Relaxed structures from a DFT study of Os on Rh's site at the 1/2⟨110⟩ edge dislocation in Rh (Fm-3m)

They can include metastable forms and reference structures, such as a clean host or a free molecule. Learned potentials proposed many of the starting structures, and made any amorphous part.

The defect in the perfect supercell (OsRh287), relaxed in PBEsol with the first 48 atoms held:
288
Lattice="21.3903 0 0 10.6951 19.6482 0 0 0 9.2623" pbc="T T T"
Rh 5.348 6.549 0
Rh 8.021 6.549 0
Rh 10.695 6.549 0
Rh 13.369 6.549 0
Rh 9.358 2.183 0.772
Rh 17.38 8.733 0.772
Rh 20.053 8.733 0.772
Rh 22.727 8.733 0.772
Rh 20.053 15.282 0.772
Rh 8.021 4.366 1.544
Rh 10.695 4.366 1.544
Rh 18.717 10.916 1.544
Rh 21.39 10.916 1.544
Rh 9.358 0 2.316
Rh 6.685 6.549 2.316
Rh 9.358 6.549 2.316
Rh 12.032 6.549 2.316
Rh 20.053 13.099 2.316
Rh 16.043 8.733 3.087
Rh 18.717 8.733 3.087
Rh 21.39 8.733 3.087
Rh 24.064 8.733 3.087
Rh 9.358 4.366 3.859
Rh 20.053 10.916 3.859
Rh 5.348 6.549 4.631
Rh 8.021 6.549 4.631
Rh 10.695 6.549 4.631
Rh 13.369 6.549 4.631
Rh 9.358 2.183 5.403
Rh 17.38 8.733 5.403
Rh 20.053 8.733 5.403
Rh 22.727 8.733 5.403
Rh 20.053 15.282 5.403
Rh 8.021 4.366 6.175
Rh 10.695 4.366 6.175
Rh 18.717 10.916 6.175
Rh 21.39 10.916 6.175
Rh 9.358 0 6.947
Rh 6.685 6.549 6.947
Rh 9.358 6.549 6.947
Rh 12.032 6.549 6.947
Rh 20.053 13.099 6.947
Rh 16.043 8.733 7.719
Rh 18.717 8.733 7.719
Rh 21.39 8.733 7.719
Rh 24.064 8.733 7.719
Rh 9.358 4.366 8.49
Rh 20.053 10.916 8.49
Rh 2.672 0 -0.001
Rh 5.348 0 0
Rh 8.022 0.001 0
Rh 10.695 0 0
Rh 13.369 0 0
Rh 16.045 0 -0.001
Rh 18.717 6.55 0
Rh 21.39 6.55 0
Rh 16.043 6.55 0
Rh 24.064 6.55 0
Rh 8.022 13.101 0
Rh 10.694 13.101 0
Rh 13.368 13.099 -0.001
Rh 16.043 13.099 0
Rh 18.716 13.099 0
Rh 21.39 13.099 0
Rh 24.064 13.099 0
Rh 26.739 13.099 -0.001
Rh 1.341 2.191 0.774
Rh 4.011 2.183 0.772
Rh 6.685 2.183 0.772
Rh 12.032 2.183 0.772
Rh 14.706 2.183 0.772
Rh 17.375 2.191 0.773
Rh 20.053 2.182 0.77
Rh 6.684 8.732 0.772
Rh 9.358 8.732 0.772
Rh 12.032 8.732 0.772
Rh 14.706 8.732 0.772
Rh 25.401 8.732 0.772
Rh 9.358 15.296 0.763
Rh 12.038 15.277 0.776
Rh 14.706 15.282 0.771
Rh 17.38 15.282 0.772
Rh 22.727 15.282 0.771
Rh 25.401 15.283 0.771
Rh 28.069 15.277 0.776
Rh 2.675 4.369 1.544
Rh 5.348 4.366 1.544
Rh 13.368 4.366 1.544
Rh 16.041 4.369 1.544
Rh 18.717 4.367 1.542
Rh 21.39 4.367 1.542
Rh 8.021 10.915 1.544
Rh 10.695 10.915 1.544
Rh 13.369 10.915 1.544
Rh 16.043 10.916 1.543
Rh 24.064 10.916 1.544
Rh 26.738 10.915 1.544
Rh 10.687 17.466 1.53
Rh 13.369 17.465 1.54
Rh 16.043 17.465 1.544
Rh 18.717 17.465 1.544
Rh 21.39 17.465 1.544
Rh 24.063 17.465 1.544
Rh 26.738 17.466 1.54
Rh 29.42 17.465 1.529
Rh 1.336 -0.001 2.314
Rh 4.009 -0.001 2.315
Rh 6.684 0 2.316
Rh 12.032 0 2.316
Rh 14.707 -0.001 2.315
Rh 17.381 0 2.313
Rh 20.053 0.005 2.323
Rh 4.01 6.548 2.315
Rh 14.707 6.548 2.315
Rh 20.053 6.549 2.317
Rh 17.38 6.551 2.316
Rh 22.727 6.551 2.316
Rh 9.358 13.092 2.321
Rh 12.031 13.1 2.316
Rh 14.706 13.098 2.315
Rh 17.379 13.099 2.316
Rh 22.727 13.099 2.316
Rh 25.401 13.099 2.315
Rh 28.076 13.099 2.316
Rh 2.674 2.183 3.087
Rh 5.347 2.183 3.088
Rh 8.021 2.183 3.087
Rh 10.695 2.183 3.087
Rh 13.369 2.183 3.087
Rh 16.043 2.183 3.087
Rh 18.716 2.183 3.085
Rh 21.391 2.183 3.086
Rh 5.348 8.732 3.087
Rh 8.021 8.732 3.087
Rh 10.695 8.732 3.087
Rh 13.369 8.732 3.087
Rh 10.695 15.284 3.087
Rh 13.368 15.283 3.088
Rh 16.042 15.282 3.088
Rh 18.716 15.282 3.088
Rh 21.39 15.282 3.087
Rh 24.064 15.282 3.088
Rh 26.739 15.283 3.087
Rh 29.412 15.284 3.087
Rh 4.011 4.366 3.86
Rh 6.684 4.366 3.86
Rh 12.032 4.366 3.86
Rh 14.706 4.366 3.86
Rh 17.38 4.366 3.859
Rh 20.053 4.369 3.857
Rh 22.727 4.366 3.859
Rh 6.685 10.916 3.86
Rh 9.358 10.913 3.861
Rh 12.032 10.916 3.86
Rh 14.706 10.916 3.859
Rh 17.38 10.916 3.859
Rh 22.727 10.916 3.859
Rh 25.401 10.916 3.859
Rh 12.041 17.465 3.859
Rh 14.706 17.465 3.86
Rh 17.381 17.465 3.86
Rh 20.053 17.465 3.86
Rh 22.726 17.465 3.859
Rh 25.4 17.465 3.859
Rh 28.066 17.465 3.859
Rh 30.749 17.465 3.859
Rh 2.673 -0.001 4.631
Rh 5.348 0 4.631
Rh 8.021 0 4.632
Rh 10.695 0 4.631
Rh 13.369 0 4.631
Rh 16.044 -0.001 4.631
Rh 16.043 6.55 4.631
Rh 18.716 6.55 4.631
Rh 21.391 6.551 4.631
Rh 24.064 6.55 4.631
Rh 8.021 13.099 4.633
Rh 10.696 13.099 4.633
Rh 13.369 13.099 4.631
Rh 16.043 13.099 4.631
Rh 18.716 13.099 4.631
Rh 21.39 13.099 4.631
Rh 24.064 13.099 4.631
Rh 26.738 13.099 4.631
Rh 10.695 19.646 4.631
Rh 29.412 19.646 4.631
Rh 1.335 2.183 5.403
Rh 4.011 2.183 5.404
Rh 6.684 2.183 5.403
Rh 12.032 2.183 5.403
Rh 14.706 2.183 5.403
Rh 17.381 2.183 5.403
Rh 20.053 2.19 5.397
Rh 6.685 8.731 5.403
Rh 9.358 8.733 5.402
Rh 12.032 8.731 5.403
Rh 14.705 8.734 5.403
Rh 25.402 8.734 5.403
Rh 9.358 15.277 5.395
Rh 12.031 15.282 5.405
Rh 14.705 15.283 5.404
Rh 17.379 15.282 5.403
Rh 22.727 15.282 5.403
Rh 25.402 15.283 5.404
Rh 28.076 15.282 5.404
Rh 2.674 4.367 6.175
Rh 5.348 4.367 6.175
Rh 13.369 4.367 6.175
Rh 16.043 4.367 6.175
Rh 18.716 4.367 6.174
Rh 21.39 4.367 6.174
Rh 8.021 10.915 6.176
Rh 10.695 10.915 6.176
Rh 13.371 10.913 6.174
Rh 16.044 10.916 6.175
Rh 24.063 10.916 6.175
Rh 26.736 10.913 6.174
Rh 10.688 17.465 6.189
Rh 13.369 17.465 6.179
Rh 16.044 17.465 6.175
Rh 18.717 17.465 6.175
Rh 21.39 17.465 6.175
Rh 24.063 17.465 6.175
Rh 26.738 17.465 6.178
Rh 29.42 17.465 6.189
Rh 1.343 0.005 6.942
Rh 4.011 -0.001 6.948
Rh 6.684 0 6.947
Rh 12.032 0 6.947
Rh 14.706 0 6.948
Rh 17.374 0.005 6.943
Rh 4.011 6.55 6.947
Rh 14.706 6.55 6.946
Rh 20.053 6.55 6.947
Rh 17.38 6.55 6.947
Rh 22.727 6.55 6.947
Rh 9.358 13.1 6.948
Rh 12.036 13.091 6.945
Rh 14.706 13.099 6.947
Rh 17.38 13.099 6.947
Rh 22.727 13.099 6.947
Rh 25.401 13.099 6.947
Rh 28.07 13.091 6.945
Rh 30.749 19.635 6.955
Rh 2.673 2.183 7.719
Rh 5.348 2.183 7.719
Rh 8.021 2.183 7.719
Rh 10.695 2.183 7.719
Rh 13.369 2.183 7.719
Rh 16.044 2.183 7.719
Rh 18.718 2.182 7.718
Rh 21.39 2.181 7.718
Rh 5.348 8.732 7.719
Rh 8.022 8.732 7.719
Rh 10.695 8.732 7.719
Rh 13.369 8.732 7.719
Rh 10.687 15.296 7.723
Rh 13.367 15.282 7.719
Rh 16.043 15.282 7.719
Rh 18.717 15.282 7.718
Rh 21.39 15.282 7.719
Rh 24.064 15.282 7.719
Rh 26.74 15.282 7.719
Rh 29.42 15.295 7.723
Rh 4.011 4.367 8.491
Rh 6.685 4.366 8.491
Rh 12.032 4.366 8.49
Rh 14.706 4.366 8.49
Rh 17.38 4.367 8.49
Rh 20.053 4.365 8.489
Rh 22.727 4.367 8.49
Rh 6.685 10.915 8.491
Rh 9.358 10.917 8.491
Rh 12.032 10.915 8.491
Rh 14.706 10.916 8.49
Rh 17.38 10.916 8.491
Rh 22.727 10.916 8.49
Rh 25.401 10.916 8.49
Rh 12.015 17.465 8.49
Rh 14.712 17.465 8.491
Rh 17.382 17.465 8.491
Rh 20.053 17.465 8.491
Rh 22.725 17.465 8.49
Rh 25.394 17.465 8.49
Rh 28.091 17.465 8.49
Os 30.749 17.465 8.49
Rh 10.687 19.636 9.258
Rh 29.42 19.635 9.258
